Relaxed crystal structures

Ti4CO2 (P-3m1), relaxed in r2SCAN+rVV10:
{"group": "P-3m1", "cell": {"a": 2.971, "c": 10.195}, "sites": [["Ti", "2c", 0, 0, 0.3749], ["Ti", "2d", "1/3", "2/3", 0.1149], ["C", "1a", 0, 0, 0], ["O", "2d", "1/3", "2/3", 0.7507]]}

Ti4CO2 (Cmmm), relaxed in r2SCAN+rVV10:
{"group": "Cmmm", "cell": {"a": 5.889, "b": 8.551, "c": 3.012}, "sites": [["Ti", "4h", 0.2514, 0, 0.5], ["Ti", "4i", 0, 0.2581, 0], ["C", "2b", 0.5, 0, 0], ["O", "4f", 0.25, 0.25, 0.5]]}

Ti4CO2 (I4/mmm), relaxed in r2SCAN+rVV10:
{"group": "I4/mmm", "cell": {"a": 4.229, "c": 8.576}, "sites": [["Ti", "4c", 0, 0.5, 0], ["Ti", "4e", 0, 0, 0.2664], ["C", "2b", 0, 0, 0.5], ["O", "4d", 0, 0.5, 0.25]]}

Ti4CO2 (Pmmm), no spin, relaxed in r2SCAN+rVV10:
{"group": "Pmmm", "cell": {"a": 5.895, "b": 2.99, "c": 4.295}, "sites": [["Ti", "1c", 0, 0, 0.5], ["Ti", "1d", 0.5, 0, 0.5], ["Ti", "2k", 0.2533, 0.5, 0], ["C", "1b", 0.5, 0, 0], ["O", "2l", 0.2455, 0.5, 0.5]]}

Ti4CO2 (C2/c), relaxed in r2SCAN+rVV10:
{"group": "C2/c", "cell": {"a": 5.975, "b": 11.956, "c": 5.151, "beta": 124.15}, "sites": [["Ti", "8f", 0.2515, 0.19, 0.2402], ["Ti", "8f", 0.257, 0.4378, 0.2504], ["C", "4e", 0, 0.8129, 0.25], ["O", "4e", 0, 0.3128, 0.25], ["O", "4e", 0, 0.5612, 0.25]]}

Ti4CO2 (R-3m), relaxed in r2SCAN+rVV10:
{"group": "R-3m", "cell": {"a": 2.988, "c": 29.502}, "sites": [["Ti", "6c", 0, 0, 0.1298], ["Ti", "6c", 0, 0, 0.2941], ["C", "3a", 0, 0, 0], ["O", "6c", 0, 0, 0.4195]]}

Ti4CO2 (Pnma), relaxed in r2SCAN+rVV10:
{"group": "Pnma", "cell": {"a": 19.46, "b": 2.977, "c": 5.227}, "sites": [["Ti", "4c", -0.0018, 0.25, 0.7683], ["Ti", "4c", 0.1264, 0.25, 0.4112], ["Ti", "4c", 0.1274, 0.75, 0.9184], ["Ti", "4c", 0.2507, 0.25, 0.0909], ["C", "4c", 0.0652, 0.25, 0.0805], ["O", "4c", 0.0626, 0.75, 0.5782], ["O", "4c", 0.1904, 0.75, 0.2598]]}

Ti4CO2 (R-3m), relaxed in r2SCAN+rVV10:
{"group": "R-3m", "cell": {"a": 2.956, "c": 30.393}, "sites": [["Ti", "6c", 0, 0, 0.2025], ["Ti", "6c", 0, 0, 0.2951], ["C", "3a", 0, 0, 0], ["O", "6c", 0, 0, 0.4195]]}

Ti4CO2 (R-3m), relaxed in r2SCAN+rVV10:
{"group": "R-3m", "cell": {"a": 2.986, "c": 59.033}, "sites": [["Ti", "6c", 0, 0, 0.3566], ["Ti", "6c", 0, 0, 0.0625], ["Ti", "6c", 0, 0, 0.2256], ["Ti", "6c", 0, 0, 0.145], ["C", "6c", 0, 0, 0.2905], ["O", "6c", 0, 0, 0.4193], ["O", "3a", 0, 0, 0], ["O", "3b", 0, 0, 0.5]]}

Ti4CO2 (P-3m1), relaxed in r2SCAN+rVV10:
{"group": "P-3m1", "cell": {"a": 2.988, "c": 88.406}, "sites": [["Ti", "2d", "1/3", "2/3", 0.0131], ["Ti", "2c", 0, 0, 0.0442], ["Ti", "2d", "1/3", "2/3", 0.9297], ["Ti", "2d", "1/3", "2/3", 0.1015], ["Ti", "2c", 0, 0, 0.1276], ["Ti", "2d", "1/3", "2/3", 0.8413], ["Ti", "2d", "1/3", "2/3", 0.1849], ["Ti", "2c", 0, 0, 0.216], ["Ti", "2d", "1/3", "2/3", 0.7578], ["Ti", "2d", "1/3", "2/3", 0.2724], ["Ti", "2d", "1/3", "2/3", 0.7027], ["Ti", "2d", "1/3", "2/3", 0.3261], ["Ti", "2d", "1/3", "2/3", 0.6488], ["Ti", "2d", "1/3", "2/3", 0.3798], ["Ti", "2d", "1/3", "2/3", 0.595], ["Ti", "2d", "1/3", "2/3", 0.4336], ["Ti", "2d", "1/3", "2/3", 0.5413], ["Ti", "2d", "1/3", "2/3", 0.4875], ["C", "1a", 0, 0, 0], ["C", "2d", "1/3", "2/3", 0.0573], ["C", "2d", "1/3", "2/3", 0.8855], ["C", "2c", 0, 0, 0.1718], ["C", "2d", "1/3", "2/3", 0.2291], ["O", "2d", "1/3", "2/3", 0.9714], ["O", "2c", 0, 0, 0.0859], ["O", "2d", "1/3", "2/3", 0.1432], ["O", "2d", "1/3", "2/3", 0.7996], ["O", "2c", 0, 0, 0.2578], ["O", "2c", 0, 0, 0.3117], ["O", "2c", 0, 0, 0.3655], ["O", "2c", 0, 0, 0.4193], ["O", "2c", 0, 0, 0.4731]]}

Ti4CO2 (C2/m), relaxed in r2SCAN+rVV10:
{"group": "C2/m", "cell": {"a": 10.366, "b": 2.972, "c": 5.029, "beta": 100.28}, "sites": [["Ti", "4i", 0.1162, 0, 0.3731], ["Ti", "4i", 0.6244, 0, 0.873], ["C", "2d", 0, 0.5, 0.5], ["O", "4i", 0.2502, 0, 0.744]]}

Ti4CO2 (R3m), relaxed in r2SCAN+rVV10:
{"group": "R3m", "cell": {"a": 3.023, "c": 29.172}, "sites": [["Ti", "3a", 0, 0, 0.1245], ["Ti", "3a", 0, 0, 0.8721], ["Ti", "3a", 0, 0, 0.711], ["Ti", "3a", 0, 0, 0.2866], ["C", "3a", 0, 0, 0.4166], ["O", "3a", 0, 0, -0.0031], ["O", "3a", 0, 0, 0.5793]]}

Ti4CN2 (R-3m), no spin, relaxed in r2SCAN+rVV10:
{"group": "R-3m", "cell": {"a": 3.007, "c": 28.967}, "sites": [["Ti", "6c", 0, 0, 0.1259], ["Ti", "6c", 0, 0, 0.2911], ["C", "3a", 0, 0, 0], ["N", "6c", 0, 0, 0.4196]]}

Ti4CN2 (Pnma), no spin, relaxed in r2SCAN+rVV10:
{"group": "Pnma", "cell": {"a": 19.382, "b": 3.02, "c": 5.193}, "sites": [["Ti", "4c", 0.0003, 0.25, 0.7479], ["Ti", "4c", 0.1259, 0.25, 0.3967], ["Ti", "4c", 0.1228, 0.75, 0.9183], ["Ti", "4c", 0.2448, 0.25, 0.0628], ["C", "4c", 0.0634, 0.25, 0.0809], ["N", "4c", 0.0661, 0.75, 0.5824], ["N", "4c", 0.19, 0.75, 0.2467]]}

Ti4CO2 (P-3m1), relaxed in r2SCAN+rVV10:
{"group": "P-3m1", "cell": {"a": 2.987, "c": 29.509}, "sites": [["Ti", "2c", 0, 0, 0.1324], ["Ti", "2d", "1/3", "2/3", 0.0391], ["Ti", "2d", "1/3", "2/3", 0.3014], ["Ti", "2d", "1/3", "2/3", 0.4623], ["Ti", "2d", "1/3", "2/3", 0.6239], ["Ti", "2d", "1/3", "2/3", 0.7892], ["C", "1a", 0, 0, 0], ["C", "2d", "1/3", "2/3", 0.1716], ["O", "2c", 0, 0, 0.2578], ["O", "2c", 0, 0, 0.4192], ["O", "2d", "1/3", "2/3", 0.9141]]}
